Relaxed structures: Zr3Tc on amorphous HfO2

The learned potential PET-MAD made the oxide and the electrode by melting and quenching. DFT then relaxed the atoms toward forces of 0.1 eV/Å.

A periodic stack of oxide and electrode (Hf42O84Tc15Zr43), relaxed in r2SCAN:
184
Lattice="10.5 0 0 0 10.5 0 0 0 25.2448" pbc="T T T"
O 7.101 0.74 0.005
O 1.543 6.142 0.017
Hf 3.291 1.848 0.343
O 3.82 3.848 0.293
O 8.577 3.352 0.48
Hf 6.656 2.818 0.595
O 6.915 8.528 0.94
Hf 5.637 10.142 0.935
O 10.014 5.423 1.098
Hf 5.879 6.519 1.17
O 4.172 8.76 1.182
O 9.438 8.401 1.259
O 1.536 8.487 1.317
O 2.358 0.412 1.62
O 5.05 1.62 1.56
Hf 0.172 3.588 1.631
O 3.822 6.314 1.59
O 7.742 5.897 1.743
O 2.162 2.89 1.838
Hf 0.154 10.086 1.755
O 10.367 1.606 2.147
O 5.684 4.397 2.08
Hf 0.436 6.876 2.125
Hf 3.513 4.499 2.341
O 7.372 2.381 2.677
O 6.311 10.163 2.833
O 1.384 5.003 2.863
Hf 7.851 8.482 2.872
Hf 3.03 8.976 2.866
O 6.113 7.216 3.101
O 9.096 10.149 3.161
Hf 7.413 4.477 3.257
Hf 2.222 1.506 3.391
O 9.402 3.821 3.417
O 1.961 7.368 3.442
O 9.523 7.285 3.572
Hf 5.707 1.518 3.726
O 3.804 2.849 3.708
O 3.846 0.238 3.795
O 1.33 10.048 3.757
Hf 9.07 1.624 3.91
O 4.071 5.442 4.239
O 0.697 2.205 4.449
O 4.175 8.362 4.595
O 6.198 3.501 4.662
O 7.314 0.973 4.865
O 7.475 5.708 4.897
O 7.449 8.351 4.992
Hf 2.272 6.315 5.115
Hf 5.544 6.909 5.086
Hf 0.167 3.954 5.274
Hf 4.307 3.761 5.607
O 4.744 1.64 5.744
O 0.275 5.967 5.687
Hf 8.953 6.989 5.7
O 9.632 0.723 5.778
O 2.214 4.121 5.837
Hf 4.017 10.07 5.844
O 1.861 8.167 5.919
Hf 0.778 9.883 5.894
Hf 7.906 10.043 6.236
O 2.325 0.558 6.388
O 9.652 8.79 6.428
Zr 7.367 4.184 6.524
O 5.866 9.99 6.544
O 3.664 6.361 6.57
O 5.956 7.322 7.088
Zr 9.566 2.146 7.532
Zr 5.767 1.574 7.592
Zr 2.01 3.314 7.987
Zr 5.119 5.603 8.012
Zr 2.421 7.542 7.974
Zr 10.079 5.442 8.243
Tc 7.764 6.836 8.285
Zr 5.501 8.911 8.445
Zr 2.492 0.097 8.613
Zr 9.939 8.757 8.687
Zr 7.861 0.352 9.324
Zr 7.621 4.049 9.603
Tc 10.413 0.837 9.807
Tc 2.614 5.061 9.801
Zr 4.654 3.298 9.953
Tc 3.463 8.256 10.207
Zr 0.104 3.473 10.554
Tc 2.533 1.981 10.747
Zr 8.48 6.747 10.749
Zr 4.857 0.354 10.83
Zr 5.162 6.093 11.113
Zr 1.254 6.72 11.079
Tc 6.54 8.779 11.089
Zr 1.486 9.915 11.461
Zr 7.818 1.985 11.909
Zr 9.03 9.74 11.995
Zr 2.723 4.118 12.427
Tc 7.008 4.493 12.355
Zr 4.04 8.364 12.732
Tc 5.176 2.809 12.761
Tc 10.166 7.663 13.132
Zr 9.652 4.99 13.207
Zr 7.201 7.429 13.322
Zr 3.247 1.069 13.424
Zr 0.344 1.972 13.545
Zr 6.092 0.007 13.726
Zr 1.866 6.369 14.392
Zr 4.918 5.424 14.561
Zr 1.137 9.504 14.666
Zr 7.483 3.012 14.868
Zr 8.723 10.488 14.865
Tc 1.978 3.678 15.098
Tc 4.683 2.941 15.235
Tc 4.046 9.328 15.218
Tc 7.709 5.739 15.321
Zr 9.713 7.42 15.834
Zr 10.136 4.274 16.241
Zr 6.215 7.96 16.237
Tc 10.337 1.619 16.358
Zr 2.377 1.206 16.46
Zr 5.444 0.741 16.744
Zr 2.79 7.901 16.795
Zr 2.915 4.703 17.107
Zr 6.338 4.612 17.287
Tc 8.04 9.884 17.258
Zr 8.296 2.099 17.897
Zr 10.413 9.797 18.066
O 6.687 8.237 18.235
O 2.433 1.031 18.535
O 5.111 0.275 18.828
O 6.826 3.179 18.784
Hf 8.393 7.113 18.805
Hf 0.919 2.417 19.039
O 1.768 4.282 18.987
O 6.812 5.719 19.083
O 10.4 8.108 19.404
Hf 6.782 9.84 19.513
O 9.569 2.845 19.715
Hf 1.048 6.349 19.753
O 9.607 5.697 19.854
O 4.516 3.093 20.039
Hf 3.782 1.105 20.091
O 10.16 0.216 20.156
O 3.081 6.152 20.33
Hf 6.329 4.295 20.449
O 8.056 8.39 20.566
O 2.149 2.231 20.767
Hf 3.023 4.127 21.037
O 3.113 9.688 20.995
O 6.984 0.571 21.129
Hf 8.813 1.503 21.128
O 7.696 3.229 21.44
O 1.266 7.645 21.425
Hf 10.357 9.041 21.371
Hf 9.362 4.542 21.526
O 1.016 4.909 21.509
O 5.378 7.798 21.571
O 7.615 5.718 21.729
Hf 3.404 7.651 21.694
O 4.934 4.802 21.844
O 4.533 1.016 22.05
O 10.131 2.704 22.273
Hf 7.207 7.613 22.308
O 0.801 10.447 22.564
Hf 2.93 0.052 22.907
O 9.176 8.576 22.906
O 2.911 3.693 23.049
Hf 6.297 0.842 23.142
O 8.561 0.872 23.095
O 2.994 6.183 23.211
O 9.773 5.22 23.418
O 3.049 8.707 23.54
O 6.65 9.358 23.53
Hf 1.315 4.883 23.667
Hf 0.005 1.475 23.8
Hf 4.701 4.676 23.814
O 5.787 2.683 23.958
O 2.016 1.306 24.199
O 7.818 7.112 24.318
O 4.419 0.391 24.548
O 4.937 6.654 24.579
Hf 8.389 9.196 24.679
O 0.629 3.294 24.866
O 6.51 4.795 24.953
Hf 8.496 5.364 25.039
Hf 3.078 7.382 25.09
O 9.964 0.03 25.169

A periodic stack of oxide and electrode (Hf42O84Tc15Zr43), relaxed in r2SCAN:
184
Lattice="10.5 0 0 0 10.5 0 0 0 25.1555" pbc="T T T"
O 4.622 9.766 0.019
O 5.284 3.997 0.096
O 2.843 4.795 0.067
O 6.744 5.903 0.345
Hf 0.71 4.34 0.423
O 9.325 7.596 0.424
O 7.262 9.403 0.404
Hf 1.067 0.697 0.493
O 9.368 0.586 0.617
Hf 4.624 5.969 0.61
O 3.055 7.596 0.581
Hf 7.719 4.217 0.836
Hf 1.003 7.617 0.921
O 5.424 1.627 1.158
Hf 3.727 3.054 1.182
Hf 7.391 7.63 1.252
O 5.415 7.529 1.739
O 2.311 10.022 1.758
O 9.742 3.501 1.94
O 1.852 3.5 2.013
O 0.437 5.875 1.998
Hf 4.053 9.031 1.953
O 4.372 4.924 2.331
O 7.348 2.995 2.432
O 0.702 1.153 2.468
Hf 9.223 1.49 2.51
O 8.066 5.667 2.563
O 0.386 8.355 2.708
O 7.616 0.417 2.998
O 8.133 8.243 3.006
O 5.005 10.312 3.096
Hf 5.921 1.649 3.158
O 4.024 2.493 3.157
Hf 9.636 6.921 3.431
Hf 1.376 9.933 3.648
Hf 0.639 3.828 3.681
O 3.289 8.523 3.737
Hf 7.896 4.312 4.112
Hf 3.998 4.289 4.206
O 9.889 0.068 4.291
O 9.21 2.693 4.298
O 2.13 5.106 4.373
O 9.806 5.202 4.543
O 6.052 3.407 4.588
Hf 7.916 9.604 4.574
O 2.676 0.393 4.862
O 6.173 0.733 5.076
O 6.218 8.636 5.078
Hf 4.446 9.864 5.073
O 1.217 8.382 5.153
O 1.015 2.652 5.335
O 9.161 7.803 5.294
O 7.263 5.719 5.424
O 4.363 5.774 5.582
Hf 2.441 6.873 5.659
O 3.853 3.195 5.986
Hf 9.673 1.577 6.062
Hf 5.86 7.016 6.178
O 3.932 8.274 6.293
Hf 5.794 2.276 6.399
O 8.599 10.12 6.491
Hf 2.447 1.733 6.578
O 7.818 2.311 6.584
Zr 10.446 8.859 6.66
O 0.746 0.302 6.781
O 4.375 0.725 6.782
Zr 8.845 6.169 6.899
Zr 3.748 4.825 7.654
Zr 0.415 3.941 8.173
Tc 1.616 6.402 8.236
Zr 3.586 8.137 8.395
Zr 7.837 9.361 8.453
Zr 8.073 2.326 8.727
Zr 0.695 0.75 8.887
Zr 4.849 0.786 8.912
Tc 9.796 7.543 9
Zr 6.333 6.73 9.18
Zr 2.68 2.959 9.766
Zr 5.563 3.619 9.942
Zr 8.567 5.076 9.957
Tc 3.003 10.314 10.271
Tc 6.888 0.444 10.508
Tc 10.327 3.165 10.728
Zr 3.774 5.919 10.77
Zr 1.401 8.595 10.869
Zr 9.257 0.481 11.03
Zr 0.847 5.537 11.1
Zr 5.214 8.846 11.127
Zr 8.77 7.915 11.426
Zr 1.615 1.239 11.971
Zr 4.636 1.613 12.146
Zr 7.573 2.938 12.074
Tc 2.502 3.944 12.511
Zr 6.371 6.304 12.555
Tc 8.924 5.436 12.651
Zr 7.184 10.037 13.19
Tc 3.654 6.841 13.417
Zr 10.442 3.282 13.561
Zr 3.355 9.517 13.593
Zr 10.313 10.181 13.706
Zr 0.976 7.139 13.819
Zr 4.571 4.353 13.921
Tc 8.361 1.641 14.459
Zr 2.788 1.964 14.749
Zr 8.227 7.236 14.727
Tc 5.704 8.581 14.827
Zr 7.194 4.04 15.025
Zr 5.737 1.198 15.309
Tc 9.693 4.95 15.444
Zr 1.983 4.822 15.455
Tc 1.078 9.538 15.679
Tc 5.547 6.195 15.884
Tc 3.421 10.373 16.126
Zr 3.249 7.563 16.224
Zr 8.527 9.954 16.154
Zr 0.432 1.377 16.595
Zr 0.029 7.002 16.903
Zr 4.511 4.047 17.258
Tc 7.623 7.807 17.262
Zr 5.652 9.54 17.472
Zr 7.97 2.033 17.56
Zr 7.769 5.074 17.811
Zr 0.196 4.137 17.937
O 1.897 7.647 18.044
O 9.45 8.354 18.429
O 1.243 0.906 18.498
O 4.366 8.411 18.695
Hf 0.847 9.365 18.744
Hf 5.467 6.677 18.845
O 4.204 2.625 18.891
O 6.902 3.502 19.041
O 3.953 5.374 18.955
Hf 2.07 6.064 19.301
O 1.517 3.675 19.527
Hf 8.238 9.822 19.543
O 7.905 1.296 19.562
O 9.399 4.482 19.631
Hf 2.515 1.868 19.657
O 5.98 10.19 19.744
Hf 5.831 1.79 19.815
Hf 9.289 6.763 19.883
O 7.091 5.911 20.079
O 0.666 7.58 20.297
O 2.343 9.695 20.272
O 10.152 9.988 20.391
Hf 4.335 9.312 20.559
O 4.889 7.285 20.798
O 7.915 8.197 20.834
Hf 7.776 4.119 20.901
O 4.067 1.077 20.956
O 1.939 5.438 21.275
Hf 0.516 3.937 21.38
O 1.671 2.162 21.538
O 6.408 2.741 21.514
O 9.398 5.643 21.772
Hf 0.934 9.27 21.916
O 9.236 2.974 21.974
Hf 6.542 7.182 21.969
O 6.783 5.136 22.526
O 5.253 8.989 22.478
O 2.292 7.708 22.684
O 3.801 3.786 22.781
Hf 3.153 1.698 22.896
O 10.061 8.215 22.917
O 2.635 10.21 22.994
O 10.397 0.29 23.189
Hf 2.535 5.633 23.178
Hf 5.707 3.56 23.29
O 1.039 4.201 23.288
O 7.826 0.346 23.511
O 5.096 1.564 23.482
Hf 9.213 1.886 23.642
Hf 9.393 6.423 23.624
O 7.714 7.61 23.592
O 4.458 6.568 23.741
Hf 3.764 8.595 23.749
Hf 9.086 9.412 24.335
O 7.458 2.725 24.534
O 0.858 6.308 24.481
Hf 6.189 0.526 24.817
O 9.238 4.78 24.831
O 0.223 2.454 24.884
O 2.749 1.792 24.971
O 0.653 9.309 25.07

A periodic stack of oxide and electrode (Hf42O84Tc15Zr43), relaxed in r2SCAN:
184
Lattice="10.5 0 0 0 10.5 0 0 0 25.7994" pbc="T T T"
Hf 8.168 4.797 0.164
Hf 8.591 8.707 0.187
Hf 5.666 1.968 0.332
Hf 5.572 6.801 0.548
O 1.808 10.416 0.534
O 1.366 4.889 0.94
O 4.469 0.475 1.024
O 9.709 7.172 1.041
O 1.835 7.621 1.06
O 6.746 8.6 1.054
O 2.306 2.479 1.333
O 4.698 3.413 1.359
O 4.203 8.53 1.544
O 6.983 1.088 1.601
O 6.899 5.428 1.646
O 10.244 1.739 1.694
O 9.222 4.225 1.732
O 4.112 6.038 1.862
O 9.227 9.541 2.031
Hf 2.709 0.671 2.241
Hf 0.726 3.514 2.249
Hf 5.724 9.874 2.451
Hf 8.665 0.904 2.79
Hf 10.43 7.935 2.775
O 1.588 9.395 2.953
Hf 4.482 4.442 3.081
Hf 3.183 7.59 3.089
Hf 8.092 4.848 3.408
O 4.166 0.085 3.576
O 2.513 3.928 3.591
O 1.336 6.673 3.563
O 8.94 6.67 3.614
O 5.234 8.297 3.778
O 1.82 1.418 3.882
O 7.99 2.711 3.897
O 7.073 0.152 3.971
O 10.452 4.189 3.981
O 6.115 5.057 4.148
O 4.724 2.695 4.341
O 3.679 6.046 4.445
O 9.851 0.801 4.57
O 10.104 8.715 4.81
Hf 1.234 10.082 4.886
Hf 1.739 5.256 5.022
O 2.777 8.633 5.031
Hf 6.433 1.946 5.272
Hf 2.966 2.408 5.392
Hf 9.64 2.852 5.474
O 8.565 4.759 5.513
Hf 4.63 9.175 5.472
Hf 9.087 6.871 5.694
O 1.151 3.283 5.949
O 7.632 8.406 5.902
Hf 5.136 5.487 6
Hf 8.798 10.012 6.084
O 5.46 0.422 6.215
O 2.325 0.586 6.186
O 3.335 4.46 6.322
O 8.156 1.518 6.412
O 6.174 3.615 6.424
O 0.406 6.073 6.358
O 5.115 7.473 6.445
O 3.733 2.127 7.341
Zr 7.664 4.622 7.589
Zr 6.957 7.668 7.793
Zr 0.458 4.097 7.96
Zr 1.675 1.3 8.136
Zr 4.831 0.547 8.349
Zr 10.274 6.788 8.487
Tc 4.235 7.744 8.55
Zr 9.101 1.707 8.602
Zr 3.677 3.784 8.604
Tc 9.764 9.363 8.611
Zr 2.16 9.037 9.098
Tc 8.785 4.28 9.812
Zr 5.66 5.853 10.12
Tc 8.12 6.855 10.241
Zr 6.432 2.621 10.299
Zr 7.741 9.925 10.262
Tc 3.402 1.154 10.443
Zr 2.514 6.349 10.483
Zr 1.271 3.301 10.607
Zr 4.847 8.902 10.826
Zr 0.371 0.487 11.113
Zr 10.219 8.084 11.135
Tc 8.862 2.104 11.617
Zr 3.892 3.768 12.147
Tc 6.69 4.505 12.211
Zr 9.549 5.108 12.195
Zr 2.239 9.046 12.559
Zr 5.739 0.964 12.696
Tc 2.858 1.256 12.712
Zr 7.134 7.418 12.685
Tc 1.532 5.869 12.993
Zr 4.037 6.646 13.173
Zr 8.748 10.499 13.452
Zr 0.842 2.62 13.63
Zr 7.969 2.98 14.066
Zr 10.038 7.671 14.101
Zr 4.401 9.406 14.644
Tc 8.303 5.743 14.73
Zr 5.642 4.84 14.881
Zr 3.874 2.256 15.147
Zr 1.432 0.021 15.286
Tc 2.941 4.869 15.422
Zr 0.276 4.789 15.498
Zr 2.081 7.509 15.507
Zr 6.49 0.507 15.717
Zr 7.117 7.969 15.805
Tc 9.304 9.633 16.07
Zr 9.667 1.673 16.495
Tc 7.007 2.814 16.596
Tc 1.845 2.164 16.869
Tc 6.652 5.692 17.067
Zr 9.797 7.316 17.192
Zr 4.328 6.798 17.275
Zr 3.691 0.369 17.575
Zr 8.791 4.281 17.941
Zr 1.986 4.685 18.104
Zr 5.136 3.869 18.226
Zr 7.824 10.271 18.312
Hf 0.669 9.98 18.661
O 0.205 7.966 18.899
O 2.704 9.61 19.047
Hf 6.877 7.037 19.165
O 4.646 7.477 19.405
O 4.403 1.046 19.628
O 3.295 3.937 19.726
O 9.163 3.29 19.802
O 8.456 5.789 19.781
O 6.526 9.055 19.812
O 9.285 9.94 19.941
O 0.802 1.051 20.061
O 7.464 0.998 20.232
O 6.324 3.672 20.203
O 1.581 5.868 20.189
Hf 2.593 2.059 20.262
Hf 4.301 9.361 20.301
Hf 3.554 6.031 20.459
Hf 10.333 6.802 20.517
Hf 9.469 1.496 20.664
Hf 5.799 1.882 20.915
Hf 8.048 4.298 21.209
O 8.476 7.631 21.437
Hf 7.772 9.496 21.41
O 2.823 0.24 21.598
O 3.43 8.096 21.609
O 0.547 8.263 21.643
O 5.674 10.238 21.889
O 4.129 2.479 21.956
O 1.52 2.806 22.053
O 4.414 5.289 22.07
O 9.82 5.45 22.129
O 9.195 2.929 22.309
O 8.748 0.45 22.431
O 6.686 2.651 22.636
Hf 1.914 9.141 22.622
O 7.13 5.253 22.87
Hf 2.844 1.58 23.291
Hf 5.352 4.229 23.348
Hf 8.475 6.795 23.349
Hf 0.353 3.891 23.377
O 7.317 8.639 23.423
O 1.111 0.312 23.685
Hf 5.589 9.604 23.809
Hf 8.145 1.736 23.856
O 3.629 10.24 24.075
O 1.789 5.15 24.265
O 1.963 7.964 24.304
O 9.789 7.898 24.453
O 6.434 0.687 24.615
O 4.266 2.679 24.564
O 1.707 2.652 24.671
O 9.741 2.662 24.712
O 9.655 5.316 24.66
O 4.818 8.074 24.899
O 4.748 5.23 25.075
O 7.107 3.246 25.235
O 7.422 6.644 25.224
O 9.1 0.122 25.256
Hf 0.766 6.622 25.397
Hf 0.374 1.077 25.464
Hf 2.967 4.005 25.724
Hf 3.045 8.927 25.705
